Relaxed surfaces of RbY21Ni14Si14Cl14 (P-3)

Miller indices refer to the conventional cell with roughly a = 10.5 Å, c = 15.7 Å. A slab's termination, or an adsorbate's site, needn't be the most stable one. Unless it was free, the lattice is the bulk crystal's, which may come from another functional.

A (0001) slab (28 Cl, 28 Ni, 2 Rb, 28 Si and 42 Y atoms), relaxed in r2SCAN+rVV10:
128
Lattice="10.4978 0 0 0 18.1827 0 0 0 31.5971" pbc="T T F"
Rb 0.002 18.18 7.978
Cl 4.494 0.86 10.311
Cl 0.739 2.11 10.264
Cl 7.516 3.434 10.309
Cl 3.745 4.739 10.321
Cl 10.495 6.038 10.321
Cl 6.747 7.351 10.322
Cl 2.996 8.656 10.323
Cl 9.746 9.961 10.324
Cl 5.998 11.264 10.324
Cl 2.243 12.576 10.325
Cl 9.009 13.887 10.313
Cl 5.255 15.175 10.323
Cl 1.472 16.496 10.266
Cl 8.303 17.762 10.265
Y 6.746 1.311 12.023
Y 3.017 2.598 12.021
Y 9.738 3.904 12.017
Y 5.999 5.195 11.995
Y 2.248 6.491 11.992
Y 8.995 7.792 11.989
Y 5.247 9.091 11.99
Y 1.498 10.389 11.992
Y 8.246 11.689 11.995
Y 4.5 12.989 11.997
Y 0.746 14.276 12.021
Y 7.499 15.573 12.022
Y 3.769 16.89 12.024
Y 0.005 0 12.096
Si 2.262 0.436 13.834
Si 8.995 1.738 13.832
Ni 0.753 2.165 13.838
Si 5.253 3.035 13.819
Ni 7.499 3.466 13.847
Si 1.5 4.327 13.808
Ni 3.749 4.762 13.843
Si 8.246 5.63 13.81
Ni 0 6.059 13.841
Si 4.497 6.925 13.806
Ni 6.747 7.36 13.84
Si 0.748 8.223 13.806
Ni 2.998 8.657 13.839
Si 7.497 9.524 13.805
Ni 9.747 9.955 13.838
Si 3.746 10.824 13.807
Ni 5.997 11.255 13.842
Si 10.496 12.118 13.814
Ni 2.249 12.556 13.843
Si 6.747 13.418 13.813
Ni 8.998 13.849 13.847
Si 3.001 14.722 13.81
Ni 5.251 15.153 13.849
Si 9.748 16.01 13.834
Ni 1.503 16.451 13.84
Si 6.007 17.319 13.814
Ni 8.253 17.749 13.841
Ni 4.507 0.868 13.852
Y 0.003 0.001 15.814
Y 6.75 1.299 15.808
Y 3.001 2.602 15.807
Y 9.749 3.897 15.801
Y 5.997 5.194 15.796
Y 2.247 6.489 15.79
Y 8.996 7.792 15.789
Y 5.246 9.09 15.783
Y 1.494 10.389 15.792
Y 8.247 11.688 15.793
Y 4.495 12.99 15.793
Y 0.754 14.284 15.804
Y 7.499 15.586 15.805
Y 3.755 16.885 15.805
Ni 8.248 5.625 17.75
Ni 0.742 8.224 17.745
Ni 10.495 12.121 17.748
Ni 6.749 13.425 17.75
Ni 2.251 0.434 17.758
Si 4.501 0.868 17.791
Ni 9 1.731 17.757
Si 0.751 2.166 17.791
Ni 5.249 3.032 17.756
Si 7.501 3.461 17.787
Ni 1.5 4.33 17.754
Si 3.749 4.764 17.789
Si 10.494 6.057 17.778
Ni 4.496 6.927 17.759
Si 6.751 7.353 17.765
Si 2.987 8.656 17.763
Ni 7.494 9.525 17.756
Si 9.739 9.955 17.783
Ni 3.745 10.823 17.757
Si 5.998 11.264 17.763
Si 2.248 12.552 17.787
Si 8.999 13.856 17.784
Ni 3 14.718 17.755
Si 5.251 15.156 17.783
Ni 9.75 16.019 17.755
Si 1.503 16.45 17.79
Ni 5.999 17.319 17.759
Si 8.249 17.75 17.792
Y 5.244 9.091 19.501
Y 0.002 0 19.607
Y 6.752 1.3 19.608
Y 3.001 2.6 19.606
Y 9.748 3.896 19.602
Y 6.008 5.187 19.58
Y 2.232 6.494 19.576
Y 9 7.78 19.574
Y 1.48 10.384 19.573
Y 8.247 11.701 19.575
Y 4.503 12.998 19.576
Y 0.749 14.285 19.6
Y 7.501 15.585 19.602
Y 3.751 16.885 19.605
Cl 2.253 0.435 21.274
Cl 9 1.74 21.275
Cl 5.252 3.053 21.277
Cl 1.504 4.352 21.276
Cl 8.231 5.657 21.288
Cl 4.51 6.982 21.333
Cl 0.755 8.231 21.286
Cl 7.444 9.512 21.333
Cl 3.777 10.778 21.331
Cl 10.492 12.099 21.275
Cl 6.738 13.387 21.285
Cl 3.006 14.699 21.273
Cl 9.748 16.01 21.273
Cl 6.001 17.313 21.273
Rb 5.247 9.094 23.619

A (3-1-21) slab (56 Cl, 56 Ni, 4 Rb, 56 Si and 84 Y atoms), relaxed in r2SCAN+rVV10 with the first 129 atoms held:
256
Lattice="18.8839 0 0 4.2944 23.634 0 0 0 31.2853" pbc="T T F"
Rb 15.966 0.53 12.286
Si 3.224 1.979 12.418
Si 1.13 5.372 12.419
Si 17.925 8.734 12.422
Si 15.831 12.105 12.424
Si 13.747 15.484 12.416
Si 11.679 18.866 12.434
Si 9.582 22.23 12.418
Y 17.252 5.997 13.147
Y 15.177 9.357 13.15
Y 13.079 12.751 13.148
Y 6.838 22.861 13.145
Y 0.516 2.65 13.169
Y 11 16.118 13.164
Y 8.914 19.489 13.166
Ni 8.556 0.625 13.264
Ni 6.477 4 13.262
Ni 4.393 7.374 13.263
Ni 2.307 10.75 13.262
Ni 19.108 14.126 13.257
Ni 17.024 17.498 13.265
Ni 14.941 20.879 13.261
Cl 16.691 3.276 13.892
Cl 14.598 6.689 13.915
Cl 12.499 10.047 13.941
Cl 10.437 13.429 13.917
Cl 8.352 16.812 13.904
Cl 6.271 20.191 13.913
Cl 23.04 23.582 13.893
Y 5.691 1.177 13.962
Cl 11.498 2.426 14.013
Y 3.606 4.558 13.964
Cl 9.405 5.839 14.037
Y 1.521 7.938 13.967
Cl 7.351 9.167 14.036
Y 18.324 11.312 13.96
Cl 5.236 12.558 14.015
Y 16.234 14.689 13.961
Cl 3.155 15.937 14.025
Y 14.157 18.06 13.967
Cl 19.954 19.32 14.012
Y 12.066 21.438 13.968
Cl 17.892 22.703 13.988
Ni 2.819 1.741 14.665
Ni 19.62 5.116 14.667
Ni 17.54 8.49 14.665
Ni 15.45 11.87 14.667
Ni 13.367 15.251 14.663
Ni 11.283 18.623 14.672
Ni 9.2 21.999 14.667
Y 8.844 3.118 14.781
Y 6.697 6.465 14.759
Y 4.668 9.888 14.784
Y 2.592 13.26 14.763
Y 19.391 16.631 14.765
Y 17.312 19.998 14.78
Y 15.214 23.392 14.779
Si 8.171 0.381 15.507
Si 6.083 3.743 15.51
Si 3.988 7.136 15.511
Si 1.925 10.519 15.51
Si 18.711 13.883 15.494
Si 16.644 17.265 15.512
Si 14.56 20.644 15.505
Rb 10.13 8.585 15.643
Si 1.549 3.287 15.791
Si 18.336 6.651 15.775
Si 16.272 10.034 15.775
Si 14.178 13.426 15.776
Si 12.089 16.789 15.778
Si 9.995 20.16 15.78
Si 7.911 23.539 15.773
Y 0.87 0.539 16.521
Y 17.668 3.91 16.523
Y 15.592 7.282 16.502
Y 13.564 10.705 16.526
Y 11.416 14.052 16.504
Y 9.341 17.412 16.507
Y 7.243 20.806 16.505
Ni 6.894 1.919 16.622
Ni 4.811 5.3 16.618
Ni 2.721 8.68 16.62
Ni 19.525 12.054 16.619
Ni 17.441 15.429 16.62
Ni 15.355 18.805 16.619
Ni 13.272 22.181 16.613
Cl 12.909 8.003 17.249
Cl 10.855 11.331 17.249
Cl 17.106 1.233 17.261
Y 4.026 2.481 17.324
Cl 15.024 4.612 17.27
Y 1.936 5.858 17.325
Cl 7.761 7.123 17.344
Y 18.739 9.232 17.319
Y 16.654 12.612 17.321
Cl 8.762 14.744 17.272
Y 14.569 15.993 17.323
Cl 6.663 18.101 17.298
Y 12.489 19.366 17.317
Cl 4.601 21.484 17.274
Y 10.398 22.743 17.318
Cl 11.908 0.358 17.381
Cl 9.824 3.741 17.368
Cl 5.662 10.481 17.37
Cl 3.569 13.894 17.393
Cl 20.399 17.222 17.393
Cl 18.284 20.613 17.372
Ni 1.153 3.044 18.029
Ni 17.953 6.42 18.023
Ni 15.867 9.796 18.022
Ni 13.784 13.17 18.023
Ni 11.704 16.545 18.022
Ni 9.614 19.925 18.024
Ni 7.531 23.306 18.02
Y 9.261 1.052 18.121
Y 7.182 4.419 18.137
Y 5.083 7.813 18.135
Y 3.008 11.173 18.138
Y 19.745 14.52 18.116
Y 17.716 17.943 18.14
Y 15.64 21.315 18.119
Si 6.514 1.686 18.869
Si 4.43 5.065 18.862
Si 2.335 8.436 18.864
Si 19.131 11.798 18.866
Si 17.036 15.19 18.867
Si 14.973 18.574 18.867
Si 12.876 21.938 18.851
Rb 4.294 16.64 18.999
Ni 3.983 2.46 8.129
Ni 1.899 5.836 8.13
Ni 18.701 9.216 8.13
Ni 16.621 12.587 8.132
Ni 14.538 15.962 8.132
Ni 12.459 19.35 8.138
Ni 10.365 22.722 8.131
Si 4.936 0.718 9.059
Si 2.833 4.081 9.058
Si 19.645 7.467 9.056
Si 17.555 10.836 9.062
Si 15.478 14.211 9.06
Si 13.391 17.586 9.058
Si 11.303 20.973 9.062
Y 2.199 1.345 9.846
Y 18.986 4.74 9.848
Y 16.898 8.099 9.846
Y 14.811 11.471 9.848
Y 12.745 14.844 9.84
Y 10.677 18.249 9.847
Y 8.564 21.623 9.84
Cl 4.378 14.359 10.293
Cl 18.346 1.995 10.527
Cl 16.301 5.379 10.492
Cl 14.216 8.774 10.497
Cl 12.12 12.158 10.491
Cl 9.969 15.524 10.491
Cl 7.926 18.833 10.491
Cl 5.864 22.276 10.482
Y 3.128 6.59 10.648
Y 5.214 3.223 10.652
Cl 10.85 4.363 10.674
Y 19.921 9.965 10.653
Y 17.833 13.338 10.657
Y 15.754 16.716 10.653
Cl 21.448 17.861 10.733
Y 13.667 20.093 10.662
Y 11.588 23.48 10.66
Cl 13.026 0.99 10.783
Cl 8.799 7.774 10.766
Cl 6.702 11.179 10.764
Cl 19.36 21.323 10.783
Ni 4.519 0.452 11.272
Ni 2.428 3.83 11.274
Ni 19.232 7.214 11.271
Ni 17.149 10.587 11.278
Ni 15.061 13.961 11.275
Rb 6.845 15.864 11.308
Ni 12.963 17.33 11.271
Ni 10.881 20.703 11.274
Y 10.528 1.847 11.574
Y 8.447 5.216 11.554
Y 6.36 8.595 11.56
Y 4.229 11.91 11.561
Y 21.006 15.324 11.559
Y 19.001 18.71 11.576
Y 16.834 22.048 11.552
Si 7.781 2.476 12.12
Si 5.688 5.845 12.098
Si 3.607 9.209 12.123
Si 20.395 12.589 12.122
Si 18.313 15.978 12.117
Si 16.241 19.334 12.117
Si 14.139 22.731 12.118
Si 1.933 1.195 19.169
Si 18.734 4.57 19.171
Si 16.65 7.946 19.163
Si 14.578 11.331 19.186
Si 12.48 14.696 19.165
Si 10.415 18.072 19.163
Si 8.319 21.47 19.165
Y 18.052 1.816 19.727
Y 15.966 5.195 19.726
Y 13.9 8.581 19.732
Y 11.815 11.959 19.732
Y 9.735 15.326 19.714
Y 7.724 18.757 19.736
Y 5.559 22.091 19.715
Ni 5.197 3.208 20.01
Ni 3.111 6.583 20.008
Ni 19.91 9.955 20.015
Ni 17.83 13.338 20.013
Ni 15.74 16.716 20.015
Ni 13.655 20.09 20.008
Ni 11.574 23.462 20.009
Cl 11.457 9.407 20.512
Cl 7.234 16.178 20.496
Cl 5.201 19.472 20.497
Y 4.503 0.457 20.632
Cl 15.676 2.681 20.635
Y 2.419 3.825 20.626
Cl 13.576 6.063 20.609
Y 19.215 7.194 20.629
Y 17.132 10.572 20.635
Cl 9.408 12.809 20.604
Y 15.047 13.952 20.637
Y 12.969 17.33 20.63
Y 10.89 20.713 20.628
Cl 22.063 22.926 20.638
Cl 10.201 1.634 20.791
Cl 8.124 5.019 20.789
Cl 6.039 8.395 20.789
Cl 3.956 11.787 20.794
Cl 20.796 15.167 20.756
Cl 18.69 18.509 20.797
Cl 16.58 21.891 20.794
Y 7.532 2.317 21.442
Y 5.447 5.695 21.438
Y 3.359 9.065 21.44
Y 20.154 12.424 21.44
Y 18.058 15.823 21.44
Y 15.99 19.202 21.442
Y 13.904 22.574 21.431
Si 4.785 2.957 22.225
Si 2.701 6.327 22.221
Si 19.496 9.695 22.229
Si 17.423 13.085 22.23
Si 15.325 16.46 22.23
Si 13.245 19.836 22.225
Si 11.161 23.213 22.227
Ni 5.719 1.202 23.153
Ni 3.635 4.576 23.152
Ni 1.556 7.947 23.155
Ni 18.356 11.327 23.155
Ni 16.27 14.708 23.155
Ni 14.18 18.085 23.155
Ni 12.099 21.46 23.151

A (0001) slab (14 Cl, 14 Ni, 1 Rb, 14 Si and 21 Y atoms), relaxed in r2SCAN+rVV10 with the first 28 atoms held:
64
Lattice="10.4978 0 0 -5.2489 9.0913 0 0 0 29.2419" pbc="T T F"
Y 0 0 13.443
Y 6.744 1.298 13.446
Y 3.001 2.602 13.446
Y -0.753 3.9 13.441
Y 6.001 5.191 13.446
Y 2.248 6.49 13.441
Y -1.495 7.793 13.441
Ni 2.248 0.434 15.393
Si 4.494 0.866 15.436
Ni 8.998 1.73 15.393
Si 0.753 2.175 15.415
Ni 5.249 3.03 15.391
Si 7.5 3.459 15.436
Ni 1.502 4.334 15.39
Si 3.752 4.766 15.436
Ni -2.247 5.623 15.39
Si 0 6.061 15.425
Ni 4.5 6.927 15.393
Si -3.742 7.352 15.415
Ni 0.744 8.225 15.39
Si 2.989 8.656 15.415
Y 0 0 17.161
Y 6.736 1.294 17.237
Y 3.002 2.61 17.237
Y -0.745 3.906 17.234
Y 6.009 5.186 17.237
Y 2.239 6.493 17.234
Y -1.494 7.784 17.234
Cl 4.499 0.867 7.991
Cl 0.75 2.164 7.991
Cl 7.497 3.463 7.991
Cl 3.75 4.762 7.991
Cl 0 6.061 7.99
Cl -3.75 7.36 7.991
Cl 3 8.659 7.991
Y 0 0 9.645
Y 6.749 1.298 9.642
Y 2.999 2.597 9.642
Y -0.75 3.896 9.641
Y 5.999 5.196 9.642
Y 2.25 6.494 9.641
Y -1.5 7.792 9.641
Si 2.251 0.434 11.471
Ni 4.5 0.866 11.484
Si 8.997 1.732 11.471
Ni 0.749 2.165 11.487
Si 5.249 3.03 11.472
Ni 7.498 3.464 11.484
Si 1.499 4.329 11.468
Ni 3.749 4.761 11.484
Si -2.25 5.629 11.468
Ni 0 6.061 11.484
Si 4.499 6.926 11.471
Ni -3.749 7.36 11.487
Si 0.75 8.225 11.468
Ni 3 8.658 11.487
Cl 2.209 0.424 19.006
Cl 9.026 1.701 19.006
Cl 5.249 3.03 18.955
Cl 1.496 4.317 18.964
Cl -2.258 5.637 18.964
Cl 4.511 6.966 19.006
Cl 0.763 8.229 18.964
Rb 0 0 21.208

A (12-31) slab (56 Cl, 56 Ni, 4 Rb, 56 Si and 84 Y atoms), relaxed in r2SCAN+rVV10 with the first 113 atoms held:
256
Lattice="18.8839 0 0 -4.2944 23.634 0 0 0 30.6221" pbc="T T F"
Cl 4.894 1.642 12.565
Cl 6.972 5.056 12.554
Cl 9.026 8.383 12.553
Cl 11.147 11.78 12.569
Cl 13.218 15.154 12.602
Cl 15.308 18.52 12.571
Cl -1.491 21.902 12.558
Y 17.184 3.393 12.826
Y 0.375 6.753 12.829
Y 2.402 10.174 12.838
Y 4.556 13.52 12.83
Y 6.632 16.891 12.809
Y 8.712 20.266 12.812
Y 10.796 23.63 12.826
Si 9.038 1.419 12.937
Si 11.14 4.78 12.946
Si 13.202 8.165 12.939
Si 15.301 11.527 12.929
Si -1.489 14.919 12.93
Si 0.582 18.292 12.938
Si 2.659 21.674 12.944
Y 11.943 1.949 13.635
Y 14.026 5.33 13.638
Y 16.107 8.704 13.631
Y -0.688 12.082 13.633
Y 1.4 15.46 13.634
Y 3.481 18.834 13.628
Y 5.564 22.216 13.631
Si 14.848 2.49 14.321
Si 16.925 5.872 14.328
Si 0.112 9.245 14.335
Si 2.207 12.637 14.336
Si 4.305 15.999 14.327
Si 6.368 19.384 14.319
Si 8.47 22.745 14.329
Y 6.711 0.534 14.439
Y 12.951 10.644 14.436
Y 15.105 13.99 14.428
Y -1.751 17.411 14.437
Y 0.324 20.772 14.439
Y 8.795 3.898 14.453
Y 10.875 7.273 14.457
Cl 0.115 2.262 14.707
Cl 2.2 5.644 14.694
Cl 4.289 9.01 14.663
Cl 6.361 12.385 14.696
Cl 8.481 15.781 14.712
Cl 10.535 19.108 14.711
Cl 12.613 22.523 14.701
Ni 9.492 1.139 15.165
Ni 11.577 4.512 15.173
Ni 13.659 7.888 15.168
Ni 15.741 11.266 15.167
Ni -1.059 14.641 15.169
Ni 1.025 18.013 15.166
Ni 3.111 21.395 15.169
Rb 11.672 16.109 15.311
Ni 16.061 4.073 15.449
Ni 13.979 0.697 15.454
Ni -0.739 7.445 15.458
Ni 1.349 10.824 15.453
Ni 3.434 14.206 15.456
Ni 5.518 17.578 15.453
Ni 7.602 20.953 15.455
Cl 6.554 2.941 15.928
Cl 8.639 6.323 15.915
Cl 10.73 9.696 15.922
Cl 12.808 13.111 15.911
Cl 14.862 16.438 15.91
Cl -1.902 19.834 15.926
Cl 0.17 23.209 15.959
Y 16.762 1.312 16.165
Y -0.041 4.687 16.169
Y 2.043 8.051 16.183
Y 4.136 11.447 16.183
Y 6.211 14.808 16.185
Y 8.238 18.229 16.194
Y 10.392 21.575 16.186
Si 10.713 2.713 16.294
Si 12.79 6.095 16.301
Si 14.873 9.474 16.293
Si -1.908 12.835 16.303
Si 0.154 16.22 16.295
Si 2.253 19.582 16.286
Si 4.347 22.974 16.287
Y 13.611 3.254 16.985
Y 15.694 6.636 16.987
Y -1.105 10.003 16.991
Y 0.978 13.385 16.994
Y 3.059 16.758 16.988
Y 5.148 20.137 16.989
Y 7.236 23.515 16.991
Si 14.435 0.42 17.683
Si 16.498 3.805 17.676
Si -0.284 7.166 17.685
Si 1.8 10.545 17.678
Si 3.877 13.927 17.685
Si 5.948 17.3 17.692
Si 8.043 20.692 17.693
Y 8.379 1.832 17.793
Y 10.454 5.192 17.796
Y 12.547 8.589 17.796
Y 14.631 11.953 17.81
Y -2.173 15.328 17.813
Y -0.097 18.699 17.793
Y 2.057 22.045 17.784
Cl 10.125 17.065 18.02
Cl 18.612 0.201 18.069
Cl 1.782 3.529 18.068
Cl 3.86 6.943 18.057
Cl 5.951 10.316 18.064
Cl 8.035 13.699 18.051
Cl 12.197 20.439 18.053
Cl 7.016 16.653 8.125
Cl 9.122 20.038 8.126
Cl 17.731 2.976 8.245
Cl 0.802 6.49 8.156
Cl 2.938 9.841 8.215
Cl 4.949 13.25 8.152
Cl 11.407 23.334 8.242
Rb -4.249 23.596 8.604
Ni 8.208 1.909 8.664
Ni 10.321 5.286 8.663
Ni 12.394 8.681 8.661
Ni 14.464 12.062 8.667
Ni -2.344 15.441 8.672
Ni -0.32 18.854 8.683
Ni 1.762 22.216 8.681
Si 9.503 3.444 9.543
Si 11.601 6.841 9.547
Si 7.4 0.075 9.555
Y 15.546 2.06 9.646
Y 17.711 5.399 9.627
Y 0.882 8.78 9.597
Si 13.677 10.217 9.554
Y 2.962 12.159 9.598
Si 15.739 13.603 9.567
Y 5.063 15.523 9.594
Si -1.053 16.981 9.554
Y 7.148 18.905 9.588
Si 1.002 20.362 9.561
Y 9.232 22.268 9.623
Y 10.224 0.664 10.344
Y 12.323 4.05 10.348
Y 14.412 7.436 10.347
Y 16.49 10.811 10.34
Y -0.315 14.19 10.339
Y 1.77 17.564 10.346
Y 3.846 20.928 10.353
Si 13.176 1.176 10.918
Si 15.277 4.573 10.918
Si 17.364 7.934 10.917
Si 0.538 11.325 10.907
Si 2.637 14.695 10.921
Si 4.716 18.072 10.913
Si 6.805 21.442 10.913
Y 7.194 2.535 11.099
Y 9.343 5.889 11.092
Y 11.378 9.316 11.099
Y 13.442 12.673 11.112
Y 15.539 16.069 11.114
Y -1.277 19.431 11.136
Y 0.812 22.818 11.137
Cl 17.403 0.914 11.34
Cl 0.588 4.297 11.374
Cl 2.689 7.695 11.378
Cl 4.744 11.029 11.377
Cl 6.819 14.443 11.362
Cl 8.908 17.818 11.361
Cl 11.007 21.184 11.367
Ni 9.916 3.204 11.765
Ni 11.999 6.581 11.768
Ni 14.084 9.953 11.766
Ni 16.165 13.337 11.772
Ni -0.629 16.713 11.764
Ni 1.448 20.09 11.769
Ni 3.539 23.461 11.767
Ni 14.382 2.778 12.069
Ni 16.465 6.158 12.072
Rb 5.859 8.045 12.131
Ni -0.335 9.533 12.069
Ni 1.748 12.91 12.07
Ni 3.834 16.288 12.071
Ni 5.918 19.662 12.065
Ni 8.001 23.034 12.072
Rb 2.898 0.543 18.504
Ni 11.176 2.422 18.549
Ni 15.347 9.183 18.548
Ni 0.628 15.932 18.55
Ni 2.712 19.308 18.55
Ni 13.262 5.802 18.551
Ni -1.455 12.558 18.555
Ni 4.796 22.682 18.551
Ni 3.01 12.13 18.845
Ni 15.641 2.003 18.856
Ni 17.726 5.379 18.857
Ni 0.925 8.756 18.85
Ni 5.091 15.503 18.854
Ni 7.181 18.88 18.85
Ni 9.262 22.265 18.858
Cl 6.068 0.885 19.242
Cl -0.284 21.189 19.241
Cl 8.186 4.26 19.256
Cl 10.283 7.64 19.253
Cl 12.367 11.029 19.261
Cl 14.436 14.404 19.255
Cl -2.361 17.779 19.253
Y 18.296 2.698 19.529
Y 1.565 6.052 19.523
Y 3.661 9.403 19.499
Y 5.74 12.772 19.501
Y 7.804 16.143 19.508
Y 9.901 19.547 19.511
Y 11.965 22.905 19.524
Si 10.284 0.643 19.699
Si 12.371 4.016 19.696
Si 14.46 7.399 19.695
Si 16.543 10.775 19.703
Si -0.26 14.153 19.705
Si 1.82 17.526 19.699
Si 3.923 20.89 19.712
Y 13.23 1.154 20.275
Y 15.312 4.539 20.277
Y 17.409 7.918 20.275
Y 0.611 11.289 20.271
Y 2.689 14.657 20.278
Y 4.775 18.028 20.283
Y 6.857 21.405 20.284
Y 9.938 3.185 21.026
Y 12.024 6.565 21.021
Y 14.113 9.942 21.03
Si 3.43 11.873 21.05
Y 16.196 13.32 21.032
Y -0.608 16.7 21.026
Y 1.496 20.059 21.024
Y 3.58 23.432 21.025
Si 16.04 1.746 21.077
Si -0.747 5.141 21.079
Si 1.347 8.512 21.06
Si 5.508 15.241 21.061
Si 7.605 18.613 21.055
Si 9.669 22.002 21.07
Ni 17.323 3.298 21.961
Ni 0.545 6.678 21.959
Ni 2.634 10.043 21.954
Ni 4.715 13.402 21.953
Ni 6.799 16.777 21.951
Ni 8.881 20.155 21.955
Ni 10.953 23.539 21.962
Cl 1.518 22.376 22.398
Cl 7.958 2.064 22.465
Cl 10.086 5.427 22.496
Cl 12.173 8.805 22.498
Cl 14.248 12.19 22.495
Cl -2.559 15.574 22.49
Cl -0.496 18.974 22.462
